Relaxed structures from a DFT study of Cu on Ga's site at the Ga core of the 90° Shockley partial in GaAs (F-43m)

They can include metastable forms and reference structures, such as a clean host or a free molecule. Learned potentials proposed many of the starting structures, and made any amorphous part.

The defect in the dipole's cell (As288CuGa287, charge +2), relaxed in r2SCAN:
576
Lattice="19.6274 -19.6999 0.0151 21.968 19.6999 -0.0305 0 0 16.0337" pbc="T T T"
As 15.685 -13.538 0.011
As 22.631 -13.535 0.008
Ga 18.004 -12.712 0.012
Ga 24.912 -12.678 0.004
As 10.98 -10.27 0.019
As 17.969 -10.252 0.01
As 24.883 -10.236 0.006
Ga 13.31 -9.426 0.006
Ga 20.287 -9.435 0.008
Ga 27.184 -9.428 0
As 20.319 -6.976 0.008
As 27.201 -6.983 0.005
Ga 22.636 -6.153 0.005
Ga 29.504 -6.191 0.021
Ga 8.622 -6.123 0.008
Ga 15.69 -6.148 0.008
As 15.795 -3.685 0.012
As 22.752 -3.693 0.003
As 29.561 -3.736 0.012
Ga 3.821 -2.887 0.001
Ga 18.157 -2.876 0.008
Ga 25.072 -2.862 -0.004
As 3.45 -0.434 0.027
As 18.446 -0.426 0.03
Ga 1.108 0.42 -0.001
Ga 20.795 0.42 0.002
Ga 8.206 0.48 0.007
As 35.453 2.821 0.002
As 21.113 2.865 0
Ga 16.573 3.707 -0.008
Ga 23.454 3.705 -0.005
Ga 37.765 3.706 -0.014
As 30.598 6.094 0.029
As 16.671 6.155 0.003
As 23.571 6.159 -0.002
Ga 32.938 6.942 -0.003
Ga 18.977 6.97 -0.004
Ga 25.906 6.971 0.001
As 12.139 9.439 -0.011
As 19.012 9.422 0.002
As 25.949 9.434 -0.004
Ga 14.437 10.223 0.027
Ga 21.312 10.252 -0.008
Ga 28.278 10.254 0.007
As 21.281 12.71 -0.012
As 28.266 12.725 -0.012
Ga 16.695 13.471 -0.01
Ga 23.585 13.531 -0.017
As 23.482 15.988 -0.028
Ga 18.859 16.799 -0.023
Ga 13.727 0.603 0.089
Ga 30.583 3.61 0.083
As 14.409 12.658 0.069
Ga 31.875 -3.012 0.215
As 32.435 -0.624 0.723
Cu 11.373 0.697 1.533
As 34.731 -0.617 1.738
As 12.183 -3.581 1.919
As 28.782 -0.475 1.946
Ga 24.298 0.425 1.933
As 10.983 2.962 1.918
Ga 6.521 3.754 1.947
As 16.996 -16.82 2.009
Ga 19.298 -15.985 2.011
As 19.176 -13.534 2.012
As 26.062 -13.508 1.997
Ga 14.472 -12.756 2.016
Ga 21.479 -12.712 2.009
As 14.466 -10.273 2.012
As 21.441 -10.259 2.008
As 28.31 -10.249 2.002
Ga 30.617 -9.492 2.005
Ga 9.813 -9.421 2.026
Ga 16.798 -9.44 2.016
Ga 23.741 -9.431 2.009
As 30.606 -7.069 2.01
As 16.833 -6.969 2.021
As 23.767 -6.981 2.007
As 9.823 -6.929 2.013
Ga 19.17 -6.157 2.013
Ga 26.071 -6.169 2.004
Ga 12.16 -6.071 1.973
As 5.031 -3.694 2.015
As 19.286 -3.696 2.017
As 26.16 -3.714 1.998
Ga 35.11 -3.035 2.007
Ga 7.362 -2.876 2.031
Ga 21.625 -2.864 2.002
Ga 28.465 -2.93 2.013
Ga 14.59 -2.845 1.984
As 7.031 -0.407 1.982
As 14.876 -0.386 2.033
As 21.933 -0.415 1.986
Ga 4.616 0.43 1.989
Ga 17.287 0.422 2.006
Ga 39.291 0.429 1.968
As 4.266 2.877 1.992
As 17.65 2.861 2.002
As 24.617 2.869 1.986
Ga 34.158 3.565 2.006
Ga 19.979 3.69 1.998
Ga 26.997 3.663 1.996
Ga 13.182 3.872 2.002
As 20.103 6.144 2.001
As 27.078 6.13 1.999
As 34.102 6.063 1.993
As 13.273 6.277 2.003
Ga 29.43 6.927 2.038
Ga 8.715 7.022 1.966
Ga 15.578 7.003 2.012
Ga 22.419 6.978 2
As 15.586 9.434 2.026
As 22.464 9.436 1.999
As 29.457 9.414 2.012
Ga 17.877 10.248 2.008
Ga 24.781 10.257 1.997
As 17.839 12.693 2.006
As 24.761 12.719 1.99
Ga 20.125 13.524 1.994
Ga 27.08 13.541 1.993
As 20.018 15.978 1.981
Ga 22.299 16.813 1.975
As 21.987 19.272 1.977
Ga 32.893 -6.295 2.117
As 31.707 2.767 2.136
As 32.856 -3.866 2.241
Ga 31.029 0.395 2.45
As 11.341 -0.318 3.73
As 38.092 -0.431 3.91
Ga 27.632 0.403 3.899
Ga 35.703 0.413 3.876
Ga 9.946 3.815 3.91
As 20.46 -16.826 4.012
Ga 22.745 -15.988 4.012
As 15.681 -13.55 4.014
As 22.627 -13.542 4.013
Ga 18.002 -12.721 4.013
Ga 24.913 -12.716 4.008
As 10.979 -10.281 4.025
As 17.972 -10.263 4.013
As 24.869 -10.272 4.011
Ga 27.16 -9.466 4.006
Ga 13.302 -9.411 4.009
Ga 20.289 -9.442 4.011
As 20.323 -6.985 4.009
As 27.157 -7.036 4.009
As 13.32 -6.921 3.994
Ga 29.466 -6.327 4.014
Ga 22.636 -6.155 4.007
Ga 8.656 -6.077 4.022
Ga 15.669 -6.114 4.018
As 29.457 -3.914 4.002
As 36.245 -3.765 4.03
As 22.749 -3.7 4.001
As 8.669 -3.574 4.019
As 15.744 -3.638 4.021
Ga 3.806 -2.893 4.01
Ga 18.125 -2.856 4.009
Ga 25.064 -2.876 3.997
Ga 11.093 -2.764 3.985
As 3.501 -0.429 3.991
As 18.393 -0.404 4.029
As 25.328 -0.423 3.969
Ga 1.161 0.422 3.985
Ga 20.785 0.42 3.994
Ga 7.658 0.635 4.039
As 28.139 2.824 4.022
As 14.239 2.903 3.979
As 21.116 2.865 3.995
As 35.424 2.853 3.993
As 7.639 3.028 4.005
Ga 16.559 3.691 4.013
Ga 23.46 3.695 3.99
Ga 37.763 3.694 3.975
As 16.668 6.145 4.016
As 9.845 6.24 3.981
As 23.577 6.155 3.997
Ga 32.939 6.927 4.007
Ga 12.135 7.04 4.009
Ga 18.974 6.962 4.008
Ga 25.912 6.972 3.999
As 19.011 9.415 4.007
As 25.958 9.44 3.998
As 12.128 9.461 4.015
Ga 14.442 10.204 4.04
Ga 21.31 10.249 4.004
Ga 28.29 10.268 4.008
As 21.279 12.706 3.998
As 28.291 12.75 3.996
Ga 16.694 13.485 4.018
Ga 23.581 13.526 3.993
As 23.474 15.984 3.981
Ga 18.862 16.817 3.977
Ga 13.788 0.466 4.061
Ga 30.565 3.603 4.131
As 30.592 6.087 4.071
As 14.426 12.631 4.08
Ga 31.667 -3.039 4.244
As 31.146 -0.637 4.772
As 28.839 -0.62 5.76
Ga 10.864 0.64 5.844
As 34.785 -0.48 5.925
Ga 39.27 0.419 5.921
As 16.975 -16.828 6.011
Ga 19.285 -15.997 6.015
As 19.167 -13.543 6.019
As 26.054 -13.497 6.027
Ga 14.511 -12.715 6.019
Ga 21.471 -12.722 6.019
As 21.432 -10.267 6.018
As 14.486 -10.248 6.008
As 28.309 -10.24 6.013
Ga 30.612 -9.466 6.036
Ga 9.813 -9.426 6.031
Ga 16.814 -9.429 6.013
Ga 23.732 -9.442 6.012
As 16.848 -6.966 6.004
As 23.753 -6.993 6.014
As 30.604 -7.04 6.042
As 9.822 -6.936 6.029
Ga 19.181 -6.152 6.008
Ga 26.055 -6.196 6.013
Ga 12.167 -6.094 6.017
As 26.119 -3.751 6.011
As 5.012 -3.709 6.015
As 19.296 -3.695 5.997
As 12.213 -3.604 6.015
Ga 28.42 -3.024 5.986
Ga 7.335 -2.892 6
Ga 21.633 -2.864 6.001
Ga 35.086 -2.943 6.017
As 21.93 -0.415 5.988
Ga 4.554 0.429 6.009
Ga 24.264 0.436 5.981
As 4.255 2.88 6.006
As 17.673 2.865 6.013
As 24.597 2.878 6.001
As 10.97 3.034 5.987
Ga 19.997 3.689 6.003
Ga 26.96 3.69 5.997
Ga 34.24 3.682 6.037
Ga 6.505 3.768 6.043
Ga 13.283 3.796 6.015
As 20.114 6.147 6.009
As 27.066 6.149 6.011
As 34.157 6.142 6.01
As 13.265 6.222 6.007
Ga 8.71 7.028 5.989
Ga 15.571 6.989 6.026
Ga 22.428 6.974 6.004
Ga 29.413 6.954 6.047
As 15.582 9.423 6.042
As 22.468 9.433 6.006
As 29.451 9.43 6.021
Ga 17.879 10.233 6.012
Ga 24.784 10.249 6.004
As 17.848 12.676 6.01
As 24.756 12.711 5.997
Ga 20.127 13.532 6
Ga 27.073 13.527 5.997
As 20.021 15.99 5.986
Ga 22.305 16.823 5.985
As 22.006 19.283 5.952
Ga 32.902 -6.282 6.094
Ga 14.608 -2.784 6.051
As 6.912 -0.426 6.061
Ga 17.247 0.428 6.051
As 32.87 -3.85 6.172
As 14.822 -0.318 6.155
As 31.909 2.82 6.15
Ga 32.554 0.441 6.457
As 10.194 -0.457 7.865
As 25.472 -0.417 7.929
Ga 27.874 0.417 7.893
Ga 35.945 0.388 7.879
As 20.448 -16.828 8.019
Ga 22.732 -15.992 8.028
As 15.687 -13.54 8.026
As 22.629 -13.538 8.023
Ga 18.006 -12.714 8.027
Ga 24.905 -12.675 8.022
As 10.98 -10.272 8.039
As 17.97 -10.253 8.022
As 24.88 -10.233 8.018
Ga 13.314 -9.439 8.017
Ga 20.288 -9.434 8.022
Ga 27.178 -9.419 8.013
As 13.354 -6.966 7.996
As 20.319 -6.974 8.019
As 27.198 -6.975 8.02
Ga 8.598 -6.155 8.035
Ga 29.503 -6.188 8.037
Ga 15.698 -6.147 8.011
Ga 22.635 -6.149 8.017
As 36.239 -3.788 8.004
As 8.515 -3.692 8.038
As 15.817 -3.685 7.997
As 22.749 -3.688 8.011
As 29.56 -3.733 8.029
Ga 3.829 -2.877 8.031
Ga 10.847 -2.875 7.952
Ga 18.177 -2.868 8.008
Ga 25.069 -2.859 8.007
As 18.492 -0.421 7.985
As 38.25 -0.435 7.962
Ga 1.156 0.419 8.01
Ga 20.821 0.423 7.983
As 35.455 2.822 8.018
As 7.647 2.921 8.023
As 21.126 2.869 8.009
As 28.171 2.853 7.98
As 14.373 3.018 8.033
Ga 23.46 3.705 8.007
Ga 37.769 3.704 8.002
Ga 9.883 3.83 8.018
Ga 16.654 3.769 8.027
As 30.596 6.093 8.046
As 9.845 6.249 7.992
As 16.715 6.2 8.028
As 23.574 6.159 8.013
Ga 32.937 6.94 8.016
Ga 12.146 7.017 8.015
Ga 19.01 7.001 8.017
Ga 25.906 6.968 8.017
As 12.137 9.439 8.013
As 19.028 9.446 8.02
As 25.944 9.429 8.014
Ga 14.437 10.223 8.048
Ga 28.271 10.241 8.026
Ga 21.326 10.268 8.011
As 21.29 12.724 8.006
As 28.248 12.708 8.012
Ga 16.697 13.472 8.008
Ga 23.593 13.542 8.003
As 23.491 16 7.992
Ga 18.863 16.801 7.994
As 3.526 -0.415 8.055
Ga 7.927 0.472 8.102
Ga 30.58 3.61 8.1
As 14.41 12.659 8.088
Ga 31.874 -3.011 8.232
Ga 13.874 0.64 8.288
As 32.434 -0.623 8.741
Ga 11.679 0.636 9.427
As 34.732 -0.616 9.754
As 12.26 -3.607 9.898
Ga 24.3 0.427 9.946
As 17 -16.82 10.026
Ga 19.303 -15.987 10.032
As 19.178 -13.535 10.028
As 26.048 -13.493 10.014
Ga 14.475 -12.76 10.032
Ga 21.48 -12.713 10.029
As 14.47 -10.279 10.026
As 21.439 -10.258 10.025
As 28.303 -10.23 10.015
Ga 30.614 -9.484 10.024
Ga 9.816 -9.415 10.046
Ga 16.802 -9.441 10.028
Ga 23.739 -9.428 10.025
As 30.605 -7.062 10.027
As 16.839 -6.971 10.028
As 23.763 -6.976 10.022
As 9.833 -6.922 10.034
Ga 19.174 -6.154 10.025
Ga 26.066 -6.162 10.019
Ga 12.184 -6.091 9.972
As 5.038 -3.679 10.043
As 19.294 -3.692 10.025
As 26.153 -3.708 10.014
Ga 35.111 -3.034 10.024
Ga 21.631 -2.858 10.015
Ga 28.46 -2.927 10.028
Ga 14.693 -2.821 9.991
As 28.772 -0.471 9.962
As 15.217 -0.406 10.043
As 21.939 -0.409 9.991
Ga 17.501 0.418 10.03
Ga 39.313 0.431 9.981
As 4.244 2.871 10.016
As 17.719 2.873 10.024
As 24.619 2.872 10.003
As 10.982 2.952 9.969
Ga 34.159 3.564 10.023
Ga 20.021 3.705 10.021
Ga 26.997 3.665 10.013
Ga 6.483 3.771 10.003
Ga 13.223 3.849 10.002
As 27.08 6.133 10.016
As 34.103 6.062 10.01
As 20.128 6.158 10.02
As 13.277 6.262 10.03
Ga 8.695 7.047 9.984
Ga 15.583 7.004 10.031
Ga 22.436 6.989 10.019
As 15.588 9.435 10.046
As 22.474 9.446 10.017
As 29.461 9.417 10.03
Ga 17.879 10.251 10.026
Ga 24.789 10.266 10.017
As 17.842 12.697 10.024
As 24.767 12.728 10.011
Ga 20.129 13.53 10.012
Ga 27.085 13.556 10.018
As 20.023 15.983 9.998
Ga 22.306 16.819 9.995
As 22.021 19.28 9.991
Ga 32.893 -6.292 10.135
Ga 7.355 -2.811 10.076
Ga 4.668 0.428 10.077
Ga 29.431 6.93 10.057
As 7.047 -0.349 10.208
As 31.705 2.767 10.153
As 32.856 -3.863 10.258
Ga 31.023 0.396 10.466
As 11.814 -0.394 11.669
Ga 11.194 -2.781 11.942
As 38.098 -0.429 11.919
Ga 27.624 0.404 11.92
Ga 35.707 0.414 11.889
As 20.458 -16.826 12.038
Ga 22.744 -15.992 12.044
As 15.682 -13.548 12.033
As 22.626 -13.543 12.035
Ga 18.003 -12.719 12.031
Ga 24.909 -12.709 12.033
As 10.983 -10.28 12.043
As 17.971 -10.259 12.031
As 24.865 -10.266 12.029
Ga 27.154 -9.455 12.022
Ga 13.308 -9.417 12.023
Ga 20.289 -9.439 12.029
As 20.32 -6.98 12.028
As 27.153 -7.027 12.025
As 13.333 -6.932 12.003
Ga 29.464 -6.321 12.03
Ga 22.634 -6.152 12.026
Ga 15.683 -6.128 12.033
Ga 8.678 -6.026 12.039
As 29.454 -3.91 12.017
As 36.246 -3.763 12.046
As 15.782 -3.659 12.038
As 22.744 -3.695 12.022
As 8.712 -3.512 12.039
Ga 3.806 -2.879 12.037
Ga 18.159 -2.858 12.032
Ga 25.06 -2.872 12.017
As 25.318 -0.419 11.992
Ga 1.174 0.423 12.021
Ga 14.09 0.404 12.029
Ga 20.853 0.421 12.038
As 28.137 2.825 12.041
As 14.29 2.878 11.978
As 21.139 2.871 12.025
As 35.425 2.854 12.01
As 7.583 2.993 12.009
Ga 16.581 3.698 12.014
Ga 23.475 3.702 12.015
Ga 37.765 3.696 11.993
Ga 9.843 3.848 11.968
As 16.683 6.149 12.03
As 23.588 6.163 12.019
As 9.844 6.268 11.971
Ga 32.939 6.927 12.024
Ga 12.135 7.049 12.021
Ga 18.984 6.969 12.022
Ga 25.921 6.981 12.018
As 19.016 9.42 12.024
As 12.13 9.469 12.029
As 25.968 9.452 12.017
Ga 21.314 10.254 12.021
Ga 28.3 10.286 12.025
As 21.282 12.71 12.016
As 28.312 12.773 12.014
Ga 16.696 13.488 12.035
Ga 23.584 13.532 12.012
As 23.476 15.989 12.002
Ga 18.863 16.819 11.994
As 3.512 -0.417 12.055
As 18.501 -0.413 12.082
Ga 30.564 3.603 12.149
As 30.592 6.088 12.089
Ga 14.443 10.209 12.057
As 14.427 12.635 12.097
Ga 31.665 -3.037 12.26
Ga 8.129 0.61 12.276
As 31.142 -0.635 12.787
Ga 10.381 0.639 13.299
As 28.836 -0.62 13.778
As 34.785 -0.479 13.937
Ga 39.259 0.42 13.937
As 10.924 2.967 13.937
As 16.972 -16.826 14.032
Ga 19.283 -15.994 14.036
As 19.166 -13.54 14.039
As 26.056 -13.494 14.046
Ga 14.511 -12.711 14.038
Ga 21.471 -12.719 14.038
As 21.431 -10.265 14.037
As 14.484 -10.242 14.031
As 28.308 -10.231 14.024
Ga 30.611 -9.461 14.049
Ga 9.816 -9.417 14.045
Ga 16.814 -9.428 14.035
Ga 23.732 -9.441 14.033
As 16.846 -6.966 14.033
As 23.751 -6.992 14.033
As 9.834 -6.924 14.038
Ga 19.18 -6.154 14.034
Ga 26.055 -6.197 14.034
Ga 12.182 -6.097 14.021
As 26.118 -3.752 14.03
As 5.03 -3.698 14.027
As 19.297 -3.696 14.034
As 12.241 -3.617 14.017
Ga 28.418 -3.024 14.004
Ga 21.635 -2.865 14.031
Ga 35.085 -2.941 14.033
Ga 7.341 -2.82 14.027
As 21.941 -0.416 14.048
Ga 24.272 0.437 14.022
As 4.264 2.88 14.035
As 17.671 2.864 14.029
As 24.602 2.879 14.028
Ga 19.998 3.691 14.025
Ga 26.964 3.693 14.019
Ga 6.518 3.77 14.033
Ga 13.2 3.758 13.953
As 20.113 6.147 14.027
As 34.157 6.143 14.026
As 13.254 6.195 14.005
As 27.069 6.153 14.03
Ga 8.707 7.04 13.988
Ga 15.555 6.974 14.03
Ga 22.429 6.976 14.022
As 22.47 9.434 14.023
As 29.455 9.436 14.037
Ga 17.873 10.226 14.028
Ga 24.787 10.254 14.02
As 17.845 12.67 14.026
As 24.763 12.716 14.014
Ga 20.123 13.528 14.017
Ga 27.081 13.542 14.011
As 20.015 15.986 14.003
Ga 22.298 16.82 14.002
As 21.986 19.28 13.967
As 30.604 -7.036 14.056
Ga 32.902 -6.279 14.11
Ga 14.631 -2.832 14.06
As 6.899 -0.391 14.142
Ga 4.577 0.428 14.09
Ga 17.323 0.425 14.083
Ga 34.24 3.682 14.053
Ga 29.415 6.959 14.065
As 15.577 9.412 14.057
As 32.87 -3.848 14.188
As 14.917 -0.374 14.166
As 31.909 2.821 14.166
Ga 32.554 0.441 14.471
As 10.66 -0.338 15.628
Ga 10.897 -2.779 15.939
Ga 27.882 0.417 15.914
Ga 35.939 0.388 15.895
As 20.45 -16.823 16.041
Ga 22.738 -15.987 16.038
As 13.342 -6.949 16.027
As 36.236 -3.79 16.02
As 8.563 -3.649 16.029
As 25.482 -0.421 15.958
As 38.241 -0.437 15.978
As 7.684 2.908 16.011
As 28.176 2.853 15.999
As 14.232 2.993 16.021
Ga 9.905 3.843 15.98
As 9.849 6.259 15.985
Ga 12.146 7.017 16.01
